Relaxed structures: Fm-3m ScS(100) on Pm-3m NiAl(110)

5 cells of ScS(100) on 6 of NiAl(110), with [031] along [1-10]; the film is strained by +4.2% and −1.8% in the plane and −0.1% along its normal. The learned potential PET-MAD placed the film on the substrate, for up to three pairs of terminations. DFT then relaxed up to 6 Å on each side of the interface, with the rest of the substrate held and the rest of the film rigid, and the same atoms of each slab alone.

The interface (36 Al, 36 Ni, 25 S and 25 Sc atoms), relaxed in r2SCAN+rVV10:
122
Lattice="0 8.0815 0 -8.5717 0 0 0 0 38.4" pbc="T T F"
Al -7.144 0.004 7.446
Al -4.286 0.004 7.446
Al -1.429 0.004 7.446
Al -7.144 4.044 7.446
Al -4.286 4.044 7.446
Al -1.429 4.044 7.446
Ni -5.715 2.023 7.584
Ni -2.857 2.023 7.584
Ni 0 2.023 7.584
Ni -5.715 6.063 7.584
Ni -2.857 6.063 7.584
Ni 0 6.063 7.584
Al -7.144 2.02 9.507
Al -4.287 2.02 9.507
Al -1.429 2.02 9.507
Al -7.144 6.061 9.507
Al -4.287 6.061 9.507
Al -1.429 6.061 9.507
Ni -5.715 0 9.561
Ni -2.858 0 9.561
Ni -0.001 0 9.561
Ni -5.715 4.04 9.561
Ni -2.858 4.04 9.561
Ni -0.001 4.04 9.561
Al -7.144 0 11.538
Al -4.286 0 11.538
Al -1.429 0 11.538
Ni -5.714 2.02 11.53
Ni -2.857 2.02 11.53
Ni 0 2.02 11.53
Al -7.144 4.041 11.538
Al -4.286 4.041 11.538
Al -1.429 4.041 11.538
Ni -5.714 6.061 11.53
Ni -2.857 6.061 11.53
Ni 0 6.061 11.53
Al -4.297 2.025 13.541
Al -1.418 2.025 13.542
Al -4.297 6.059 13.541
Al -1.418 6.059 13.542
Ni -5.715 0.001 13.579
Ni -2.857 0.002 13.55
Ni 0 0.001 13.579
Al -7.147 2.02 13.556
Ni -5.715 4.035 13.567
Ni -2.856 4.042 13.602
Ni -0.003 4.05 13.568
Al -7.141 6.064 13.558
Ni -2.857 1.972 15.485
Ni -2.859 6.113 15.483
Al -7.141 0.003 15.588
Al -4.301 0.006 15.602
Ni -0.013 2.026 15.576
Ni -5.718 2.062 15.567
Al -7.148 4.044 15.582
Al -1.486 4.034 15.644
Al -4.23 4.053 15.636
Ni -0.004 6.028 15.572
Ni -5.699 6.058 15.576
Al -1.418 8.079 15.605
Al -4.275 2.055 17.529
Ni -5.705 4.094 17.546
Al -1.442 6.04 17.541
Ni -5.78 0.016 17.584
Ni -2.867 0 17.563
Al -1.488 2.017 17.588
Al -7.139 2.051 17.648
Ni -0.019 3.993 17.558
Al -7.147 6.042 17.629
Al -4.223 6.059 17.591
Ni -8.499 8.078 17.582
Ni -2.839 4.04 18.339
Sc -0.371 3.318 20.113
Sc -5.481 4.732 20.072
Sc -7.218 8.064 20.094
Sc -3.712 1.532 20.278
Sc -2.152 6.515 20.282
S -2.93 4.024 20.545
S -1.178 0.84 20.571
S -6.382 2.381 20.583
S -8.048 5.67 20.585
S -4.688 7.21 20.562
S -3.796 1.598 23.038
S -0.357 3.228 23.042
S -5.506 4.826 23.043
S -2.071 6.457 23.039
S -7.219 8.069 23.048
Sc -1.247 0.806 23.09
Sc -6.343 2.39 23.106
Sc -2.929 4.027 23.07
Sc -8.096 5.665 23.104
Sc -4.617 7.247 23.086
S -1.219 0.794 25.688
Sc -3.791 1.603 25.688
S -6.362 2.411 25.688
Sc -0.362 3.219 25.688
S -2.933 4.027 25.688
Sc -5.505 4.835 25.688
S -8.076 5.643 25.688
Sc -2.076 6.452 25.688
S -4.648 7.26 25.688
Sc -7.219 8.068 25.688
S -3.789 1.599 28.223
S -0.36 3.215 28.223
S -5.503 4.832 28.223
S -2.075 6.448 28.223
S -7.218 8.064 28.223
Sc -1.214 0.791 28.301
Sc -6.357 2.407 28.301
Sc -2.928 4.023 28.301
Sc -8.071 5.639 28.301
Sc -4.642 7.256 28.301
Sc -3.784 1.599 30.68
Sc -0.355 3.216 30.68
Sc -5.498 4.832 30.68
Sc -2.07 6.448 30.68
Sc -7.213 8.065 30.68
S -1.213 0.791 30.977
S -6.356 2.408 30.977
S -2.928 4.024 30.977
S -8.071 5.64 30.977
S -4.642 7.256 30.977

The strained slab of Fm-3m ScS(100) alone (25 S and 25 Sc atoms), relaxed in r2SCAN+rVV10:
50
Lattice="0 8.0815 0 -8.5717 0 0 0 0 24" pbc="T T F"
S -1.221 0.801 6.664
S -6.364 2.417 6.664
S -2.935 4.033 6.664
S -8.078 5.649 6.664
S -4.65 7.266 6.664
Sc -3.792 1.609 6.992
Sc -0.363 3.225 6.992
Sc -5.507 4.841 6.992
Sc -2.078 6.458 6.992
Sc -7.221 8.074 6.992
Sc -1.221 0.801 9.33
Sc -6.364 2.417 9.33
Sc -2.935 4.033 9.33
Sc -8.078 5.65 9.33
Sc -4.65 7.266 9.33
S -3.793 1.609 9.454
S -0.364 3.225 9.454
S -5.507 4.842 9.454
S -2.078 6.458 9.454
S -7.221 8.074 9.454
S -1.222 0.804 12.003
Sc -3.794 1.612 12.003
S -6.365 2.42 12.003
Sc -0.365 3.228 12.003
S -2.937 4.036 12.003
Sc -5.508 4.844 12.003
S -8.08 5.653 12.003
Sc -2.079 6.461 12.003
S -4.651 7.269 12.003
Sc -7.222 8.077 12.003
S -3.792 1.608 14.539
S -0.363 3.224 14.539
S -5.506 4.841 14.539
S -2.078 6.457 14.539
S -7.221 8.073 14.539
Sc -1.217 0.8 14.616
Sc -6.36 2.416 14.616
Sc -2.931 4.032 14.616
Sc -8.074 5.649 14.616
Sc -4.646 7.265 14.616
Sc -3.787 1.609 16.995
Sc -0.358 3.225 16.995
Sc -5.501 4.841 16.995
Sc -2.073 6.457 16.995
Sc -7.216 8.074 16.995
S -1.217 0.8 17.292
S -6.359 2.417 17.292
S -2.931 4.033 17.292
S -8.074 5.649 17.292
S -4.645 7.266 17.292
